Relaxed surfaces of Li2GeS3 (Cmc21)

Miller indices refer to the conventional cell with roughly a = 11.7 Å, b = 6.8 Å, c = 6.1 Å. A slab's termination, or an adsorbate's site, needn't be the most stable one. Unless it was free, the lattice is the bulk crystal's, which may come from another functional.

A (100) slab (4 Ge, 8 Li and 12 S atoms), relaxed in r2SCAN:
24
Lattice="6.1425 0 0 0 6.7931 0 0 0 23.8531" pbc="T T F"
S 5.51 1.348 7.062
S 2.438 5.445 7.062
Li 3.176 0.92 7.333
Li 0.105 5.874 7.333
Ge 6.011 2.245 8.953
S 2.189 2.39 9.045
S 5.261 4.403 9.045
Ge 2.94 4.548 8.953
S 5.429 1.245 10.787
S 2.358 5.548 10.787
Li 3.034 1.075 11
Li 6.105 5.719 11
Li 6.105 2.322 12.853
Li 3.034 4.471 12.853
S 2.358 2.152 13.066
S 5.429 4.641 13.066
S 5.261 1.007 14.808
S 2.189 5.787 14.808
Ge 2.94 1.152 14.9
Ge 6.011 5.641 14.9
Li 0.105 2.477 16.52
Li 3.176 4.316 16.52
S 2.438 2.049 16.791
S 5.51 4.744 16.791

A (010) slab (8 Ge, 16 Li and 24 S atoms), relaxed in r2SCAN:
48
Lattice="6.1425 0 0 0 11.7507 0 0 0 25.603" pbc="T T F"
S 2.203 0 6.895
S 2.506 4.039 7.173
S 2.506 7.712 7.173
Li 0.172 3.864 7.368
Li 0.172 7.887 7.368
Ge 0.277 0 7.704
S 5.401 1.813 8.177
Ge 2.943 5.875 8.197
S 5.401 9.937 8.177
Li 2.974 1.894 8.273
Li 2.974 9.856 8.273
S 5.302 5.875 8.398
S 2.206 5.875 10.394
Li 6.077 1.998 10.537
Li 6.077 9.753 10.537
Ge 6.048 5.875 10.55
S 2.342 1.837 10.657
S 2.342 9.914 10.657
Ge 2.903 0 11.648
S 5.436 4.059 11.555
S 5.436 7.692 11.555
Li 3.034 3.929 11.719
Li 3.034 7.822 11.719
S 5.224 0 11.796
S 2.152 0 13.807
Li 6.105 3.929 13.884
Li 6.105 7.822 13.884
Ge 5.974 0 13.955
S 2.365 4.059 14.049
S 2.365 7.692 14.049
S 5.413 1.837 14.946
S 5.413 9.914 14.946
Li 3.006 1.998 15.066
Ge 2.977 5.875 15.053
Li 3.006 9.753 15.066
S 5.277 5.875 15.209
S 2.231 5.875 17.205
Li 6.045 1.894 17.33
Li 6.045 9.856 17.33
S 2.33 1.813 17.426
Ge 6.014 5.875 17.406
S 2.33 9.937 17.426
Ge 3.348 0 17.899
Li 3.243 3.864 18.235
Li 3.243 7.887 18.235
S 5.578 4.039 18.43
S 5.578 7.712 18.43
S 5.274 0 18.708

A (110) slab (4 Ge, 8 Li and 12 S atoms), relaxed in r2SCAN:
24
Lattice="6.1425 0 0 0 6.7865 0 0 0 24.0533" pbc="T T F"
S 2.191 4.726 6.926
S 5.526 2.375 6.984
Li 3.175 2.591 7.41
Ge 0.253 4.21 7.574
S 5.383 5.542 8.914
Li 6.127 1.069 8.969
Li 2.967 5.564 9.059
S 2.398 1.163 9.238
Ge 2.924 2.244 11.038
Li 6.062 4.569 11.045
S 5.246 2.19 11.141
S 2.329 4.324 11.072
S 2.175 1.183 12.913
Ge 5.995 1.13 13.015
Li 2.99 5.591 13.008
S 5.4 5.836 12.981
S 5.469 2.21 14.815
Li 6.039 4.596 14.995
Li 3.056 2.304 15.084
S 2.312 4.618 15.14
Ge 3.324 5.95 16.479
Li 0.104 0.782 16.644
S 2.455 0.998 17.069
S 5.262 5.434 17.127

A (310) slab (8 Ge, 16 Li and 24 S atoms), relaxed in r2SCAN:
48
Lattice="6.1425 0 0 0 11.7622 0 0 0 28.7017" pbc="T T F"
S 5.526 0.083 7.034
Li 3.17 0.03 7.529
S 2.212 2.177 8.048
S 2.436 9.613 8.294
Li 0.049 9.859 8.264
Ge 0.269 1.44 8.402
S 5.404 2.012 10.2
Li 2.993 1.872 10.331
S 5.509 6.096 10.276
Ge 2.925 9.781 10.381
S 5.25 9.715 10.535
Li 3.165 5.884 10.658
Li 0.003 4.033 11.412
Ge 5.998 7.781 11.515
S 2.18 7.959 11.536
S 2.343 11.577 11.453
Li 6.083 0.081 11.566
S 2.408 3.833 11.674
S 5.422 7.825 13.605
S 5.269 3.797 13.833
Ge 2.951 3.893 13.771
Li 3.02 11.694 13.791
S 5.421 0.166 13.865
Li 3.031 7.797 13.872
S 2.35 5.673 14.837
Li 6.102 9.804 14.83
Ge 6.023 1.946 14.931
S 2.198 2.042 14.868
Li 6.091 5.907 14.91
S 2.35 9.776 15.097
S 5.479 2.006 17.028
Li 3.012 5.758 17.136
S 5.414 6.024 17.248
S 5.251 9.642 17.166
Ge 2.927 9.82 17.187
Li 3.074 1.806 17.29
Li 0.094 11.717 18.044
S 2.179 7.886 18.167
Ge 5.996 7.82 18.32
Li 6.064 3.967 18.371
S 2.437 11.505 18.425
S 2.333 3.827 18.502
Ge 3.34 4.399 20.299
Li 3.121 7.742 20.438
S 5.507 7.988 20.408
S 5.283 3.662 20.654
Li 0.099 5.809 21.173
S 2.455 5.756 21.667
